Relaxed surfaces of Li2Fe2W3O12 (Pbcn)

Miller indices refer to the conventional cell with roughly a = 13.2 Å, b = 9.8 Å, c = 9.5 Å. A slab's termination, or an adsorbate's site, needn't be the most stable one. Unless it was free, the lattice is the bulk crystal's, which may come from another functional.

A (100) slab (8 Fe, 8 Li, 48 O and 12 W atoms), relaxed in r2SCAN:
76
Lattice="9.3492 0 0 0 9.5089 0 0 0 26.7712" pbc="T T F"
O 5.044 2.949 7.602
O 0.37 6.56 7.602
Li 6.91 2.81 7.785
Li 2.235 6.699 7.785
O 2.087 3.038 7.888
O 6.762 6.471 7.888
O 8.372 4.029 8.034
O 3.697 5.48 8.034
W 3.67 3.718 8.393
W 8.345 5.791 8.393
Fe 0.374 2.402 8.688
Fe 5.049 7.107 8.688
O 7.909 1.478 8.803
O 3.234 8.031 8.803
O 1.196 0.588 9.174
O 5.87 8.921 9.174
W 7.052 0.411 10.013
W 2.377 9.098 10.013
O 3.868 3.46 10.136
O 8.543 6.049 10.136
O 0.565 3.398 10.425
O 5.239 6.111 10.425
O 3.488 0.643 10.872
O 8.163 8.866 10.872
O 6.259 1.47 11.221
O 1.584 8.038 11.221
Fe 4.348 2.319 11.705
Fe 9.023 7.19 11.705
W 0.941 3.846 12.089
W 5.616 5.662 12.089
O 5.733 3.889 12.291
O 1.058 5.62 12.291
Li 7.189 2.65 12.564
O 2.479 3.108 12.561
O 7.154 6.401 12.561
Li 2.514 6.859 12.564
O 8.993 3.208 13.149
O 4.318 6.301 13.149
O 4.318 1.546 13.622
O 8.993 7.963 13.622
O 7.154 1.647 14.211
Li 2.514 2.105 14.208
Li 7.189 7.404 14.208
O 2.479 7.862 14.211
O 1.058 0.866 14.48
O 5.733 8.643 14.48
W 5.616 0.908 14.682
W 0.941 8.601 14.682
Fe 9.023 2.436 15.067
Fe 4.348 7.073 15.067
O 1.584 3.284 15.55
O 6.259 6.225 15.55
O 8.163 4.112 15.899
O 3.488 5.397 15.899
O 5.239 1.356 16.346
O 0.565 8.153 16.346
O 8.543 1.295 16.635
O 3.868 8.214 16.635
W 2.377 4.343 16.759
W 7.052 5.166 16.759
O 5.87 4.166 17.598
O 1.196 5.343 17.598
O 3.234 3.277 17.968
O 7.909 6.232 17.968
Fe 5.049 2.353 18.083
Fe 0.374 7.156 18.083
W 8.345 1.037 18.378
W 3.67 8.472 18.378
O 3.697 0.725 18.738
O 8.372 8.783 18.738
O 6.762 1.716 18.883
O 2.087 7.792 18.883
Li 2.235 1.945 18.986
Li 6.91 7.564 18.986
O 0.37 1.806 19.169
O 5.044 7.703 19.169

A (100) slab with CO added as an adsorbate (1 C, 8 Fe, 8 Li, 49 O and 12 W atoms), relaxed in r2SCAN with the first 54 atoms held:
78
Lattice="9.3492 0 0 0 9.5089 0 0 0 26.7712" pbc="T T F"
O 5.044 2.949 6.352
O 0.37 6.56 6.352
Li 6.91 2.81 6.535
Li 2.235 6.699 6.535
O 2.087 3.038 6.638
O 6.762 6.471 6.638
O 8.372 4.029 6.784
O 3.697 5.48 6.784
W 3.67 3.718 7.143
W 8.345 5.791 7.143
Fe 0.374 2.402 7.438
Fe 5.049 7.107 7.438
O 7.909 1.478 7.553
O 3.234 8.031 7.553
O 1.196 0.588 7.924
O 5.87 8.921 7.924
W 7.052 0.411 8.763
W 2.377 9.098 8.763
O 3.868 3.46 8.886
O 8.543 6.049 8.886
O 0.565 3.398 9.175
O 5.239 6.111 9.175
O 3.488 0.643 9.622
O 8.163 8.866 9.622
O 6.259 1.47 9.971
O 1.584 8.038 9.971
Fe 4.348 2.319 10.455
Fe 9.023 7.19 10.455
W 0.941 3.846 10.839
W 5.616 5.662 10.839
O 5.733 3.889 11.041
O 1.058 5.62 11.041
Li 7.189 2.65 11.314
O 2.479 3.108 11.311
O 7.154 6.401 11.311
Li 2.514 6.859 11.314
O 8.993 3.208 11.899
O 4.318 6.301 11.899
O 4.318 1.546 12.372
O 8.993 7.963 12.372
O 7.154 1.647 12.961
Li 2.514 2.105 12.958
Li 7.189 7.404 12.958
O 2.479 7.862 12.961
O 1.058 0.866 13.23
O 5.733 8.643 13.23
W 5.616 0.908 13.432
W 0.941 8.601 13.432
Fe 9.023 2.436 13.817
Fe 4.348 7.073 13.817
O 1.584 3.284 14.3
O 6.259 6.225 14.3
O 8.163 4.112 14.649
O 3.488 5.397 14.649
O 5.249 1.369 15.096
O 0.58 8.123 15.098
O 8.549 1.308 15.382
O 3.904 8.248 15.369
W 2.362 4.361 15.502
W 7.049 5.169 15.503
O 5.856 4.186 16.347
O 1.175 5.386 16.295
O 3.214 3.323 16.738
O 7.878 6.265 16.695
Fe 5.044 2.393 16.822
Fe 0.358 7.171 16.991
W 8.349 1.084 17.128
W 3.716 8.543 17.107
O 3.739 0.796 17.471
O 8.357 8.833 17.493
O 6.773 1.779 17.625
O 2.132 7.893 17.62
Li 2.244 1.979 17.744
Li 6.91 7.605 17.703
O 0.38 1.849 17.913
O 5.07 7.765 17.921
C 0.375 6.315 18.899
O 0.638 5.71 19.818
